Relaxed crystal structures

Sr2CoFeO6 (I4/mmm), relaxed in r2SCAN:
{"group": "I4/mmm", "cell": {"a": 5.428, "c": 15.016}, "sites": [["Sr", "4c", 0, 0.5, 0], ["Sr", "4d", 0, 0.5, 0.25], ["Fe", "4e", 0, 0, 0.1249], ["Co", "4e", 0, 0, 0.3751], ["O", "2a", 0, 0, 0], ["O", "2b", 0, 0, 0.5], ["O", "4e", 0, 0, 0.2525], ["O", "16m", 0.2446, 0.2446, 0.1251]]}

Sr4Co2Fe2O11 (Immm), relaxed in r2SCAN:
{"group": "Immm", "cell": {"a": 7.658, "b": 7.692, "c": 7.751}, "sites": [["Sr", "8m", 0.2418, 0, 0.2441], ["Co", "4g", 0, 0.2444, 0], ["Fe", "4h", 0, 0.2485, 0.5], ["O", "2a", 0, 0, 0], ["O", "2b", 0, 0.5, 0.5], ["O", "2c", 0.5, 0.5, 0], ["O", "8l", 0, 0.2585, 0.2575], ["O", "8n", 0.2292, 0.2826, 0]]}

Ba2Sr2Fe3O8 (I4/mmm), relaxed in r2SCAN:
{"group": "I4/mmm", "cell": {"a": 3.961, "c": 27.701}, "sites": [["Ba", "4e", 0, 0, 0.3033], ["Sr", "4e", 0, 0, 0.4362], ["Fe", "2a", 0, 0, 0], ["Fe", "4e", 0, 0, 0.135], ["O", "4c", 0, 0.5, 0], ["O", "8g", 0, 0.5, 0.1229], ["O", "4e", 0, 0, 0.2039]]}

Ba2SrFe2O6 (I4/mmm), relaxed in r2SCAN:
{"group": "I4/mmm", "cell": {"a": 3.958, "c": 20.776}, "sites": [["Ba", "4e", 0, 0, 0.1786], ["Sr", "2a", 0, 0, 0], ["Fe", "4e", 0, 0, 0.4027], ["O", "4e", 0, 0, 0.3113], ["O", "8g", 0, 0.5, 0.0803]]}

NaSr2Fe2O6 (I4/mmm), relaxed in r2SCAN:
{"group": "I4/mmm", "cell": {"a": 3.76, "c": 19.669}, "sites": [["Sr", "4e", 0, 0, 0.1793], ["Na", "2a", 0, 0, 0], ["Fe", "4e", 0, 0, 0.4055], ["O", "4e", 0, 0, 0.3072], ["O", "8g", 0, 0.5, 0.0831]]}

Sr2FeRuO6 (I4/mmm), relaxed in r2SCAN:
{"group": "I4/mmm", "cell": {"a": 5.549, "c": 15.707}, "sites": [["Sr", "4c", 0, 0.5, 0], ["Sr", "4d", 0, 0.5, 0.25], ["Fe", "4e", 0, 0, 0.1211], ["Ru", "4e", 0, 0, 0.3736], ["O", "2a", 0, 0, 0], ["O", "2b", 0, 0, 0.5], ["O", "4e", 0, 0, 0.2525], ["O", "16m", 0.2528, 0.2528, 0.1255]]}

Sr2FeRhO6 (I4/mmm), relaxed in r2SCAN:
{"group": "I4/mmm", "cell": {"a": 5.532, "c": 15.452}, "sites": [["Sr", "4c", 0, 0.5, 0], ["Sr", "4d", 0, 0.5, 0.25], ["Fe", "4e", 0, 0, 0.1231], ["Rh", "4e", 0, 0, 0.3742], ["O", "2a", 0, 0, 0], ["O", "2b", 0, 0, 0.5], ["O", "4e", 0, 0, 0.2495], ["O", "16m", 0.2477, 0.2477, 0.125]]}

Sr2FeIrO6 (I4/mmm), relaxed in r2SCAN:
{"group": "I4/mmm", "cell": {"a": 5.563, "c": 15.717}, "sites": [["Sr", "4c", 0, 0.5, 0], ["Sr", "4d", 0, 0.5, 0.25], ["Fe", "4e", 0, 0, 0.1214], ["Ir", "4e", 0, 0, 0.3737], ["O", "2a", 0, 0, 0], ["O", "2b", 0, 0, 0.5], ["O", "4e", 0, 0, 0.2517], ["O", "16m", 0.2518, 0.2518, 0.1257]]}

Sr2NiFeO6 (I4/mmm), relaxed in r2SCAN:
{"group": "I4/mmm", "cell": {"a": 5.371, "c": 15.255}, "sites": [["Sr", "4c", 0, 0.5, 0], ["Sr", "4d", 0, 0.5, 0.25], ["Fe", "4e", 0, 0, 0.1262], ["Ni", "4e", 0, 0, 0.3755], ["O", "2a", 0, 0, 0], ["O", "2b", 0, 0, 0.5], ["O", "4e", 0, 0, 0.2476], ["O", "16m", 0.2463, 0.2463, 0.1249]]}
